Relaxed surfaces of Pd2AuBi (Fm-3m)

Miller indices refer to the conventional cell with roughly a = 6.6 Å. A slab's termination, or an adsorbate's site, needn't be the most stable one. Unless it was free, the lattice is the bulk crystal's, which may come from another functional.

A (110) slab (4 Au, 4 Bi and 8 Pd atoms), relaxed in RPBE:
16
Lattice="4.7759 0 0 0 6.7542 0 0 0 21.6239" pbc="T T F"
Bi 0 3.377 6.997
Au 0 0 7.246
Pd 2.388 1.798 7.487
Pd 2.388 4.957 7.487
Pd 0 1.836 9.438
Pd 0 4.919 9.438
Bi 2.388 0 9.69
Au 2.388 3.377 9.872
Au 0 0 11.752
Bi 0 3.377 11.933
Pd 2.388 1.542 12.186
Pd 2.388 5.213 12.186
Pd 0 1.579 14.137
Pd 0 5.175 14.137
Au 2.388 3.377 14.378
Bi 2.388 0 14.627

A (110) slab with O added as an adsorbate (8 Au, 8 Bi, 1 O and 16 Pd atoms), relaxed in RPBE with the first 16 atoms held:
33
Lattice="4.7759 6.7542 0 -4.7759 6.7542 0 0 0 21.6239" pbc="T T F"
Bi 0 3.377 5.747
Bi 0 10.131 5.747
Au 0 0 5.996
Au 0 6.754 5.996
Pd -2.388 4.957 6.237
Pd 2.388 4.957 6.237
Pd -2.388 8.552 6.237
Pd 2.388 8.552 6.237
Pd 0 1.836 8.188
Pd 0 4.919 8.188
Pd 0 8.59 8.188
Pd 0 11.673 8.188
Bi -2.388 6.754 8.44
Bi 2.388 6.754 8.44
Au -2.388 3.377 8.622
Au 2.388 3.377 8.622
Au -0.005 0.076 10.509
Au -0.007 6.74 10.487
Bi 0.001 3.406 10.642
Bi -0.029 10.13 10.699
Pd -2.444 5.218 10.875
Pd 2.429 5.209 10.982
Pd -2.389 8.295 11.002
Pd 2.379 8.277 11.005
Pd -0.266 1.76 12.947
Pd -0.049 5.159 12.855
Pd -0.06 8.253 12.88
Pd -0.018 12.038 12.87
Au 2.215 10.198 13.133
Au -2.297 10.256 13.216
Bi 2.307 6.713 13.438
Bi -2.429 6.747 13.458
O -3.338 8.662 14.237

A (110) slab with O added as an adsorbate (8 Au, 8 Bi, 1 O and 16 Pd atoms), relaxed in RPBE with the first 16 atoms held:
33
Lattice="4.7759 6.7542 0 -4.7759 6.7542 0 0 0 21.6239" pbc="T T F"
Bi 0 3.377 5.747
Bi 0 10.131 5.747
Au 0 0 5.996
Au 0 6.754 5.996
Pd -2.388 4.957 6.237
Pd 2.388 4.957 6.237
Pd -2.388 8.552 6.237
Pd 2.388 8.552 6.237
Pd 0 1.836 8.188
Pd 0 4.919 8.188
Pd 0 8.59 8.188
Pd 0 11.673 8.188
Bi -2.388 6.754 8.44
Bi 2.388 6.754 8.44
Au -2.388 3.377 8.622
Au 2.388 3.377 8.622
Au 0.026 0.044 10.523
Au 0.026 6.711 10.523
Bi 0.015 3.377 10.661
Bi 0.007 10.131 10.73
Pd -2.366 5.228 10.914
Pd 2.41 8.28 10.914
Pd 2.433 5.203 10.951
Pd -2.343 8.305 10.951
Pd 0.06 8.264 12.891
Pd 0.06 11.999 12.891
Pd 0.021 1.578 12.99
Pd 0.021 5.176 12.99
Au 2.27 10.131 13.097
Au -2.099 10.131 13.223
Bi -2.336 6.737 13.386
Bi 2.44 6.771 13.386
O 0.613 3.377 13.942

A (110) slab with O added as an adsorbate (8 Au, 8 Bi, 1 O and 16 Pd atoms), relaxed in RPBE with the first 16 atoms held:
33
Lattice="4.7759 6.7542 0 -4.7759 6.7542 0 0 0 21.6239" pbc="T T F"
Bi 0 3.377 5.747
Bi 0 10.131 5.747
Au 0 0 5.996
Au 0 6.754 5.996
Pd -2.388 4.957 6.237
Pd 2.388 4.957 6.237
Pd -2.388 8.552 6.237
Pd 2.388 8.552 6.237
Pd 0 1.836 8.188
Pd 0 4.919 8.188
Pd 0 8.59 8.188
Pd 0 11.673 8.188
Bi -2.388 6.754 8.44
Bi 2.388 6.754 8.44
Au -2.388 3.377 8.622
Au 2.388 3.377 8.622
Bi -0.02 3.372 10.621
Au 0.011 6.754 10.575
Au 4.74 6.754 10.559
Bi -0.02 10.137 10.621
Pd -2.407 5.237 10.932
Pd -2.407 8.271 10.932
Pd 2.365 5.199 10.999
Pd 2.365 8.31 10.999
Pd -0.08 1.837 12.947
Pd 0.157 4.939 12.925
Pd 0.157 8.569 12.925
Pd -0.08 11.671 12.947
Au -2.345 3.52 13.195
Au -2.345 9.988 13.195
Bi -2.049 6.754 13.358
Bi 2.4 6.754 13.389
O -4.162 6.754 13.901
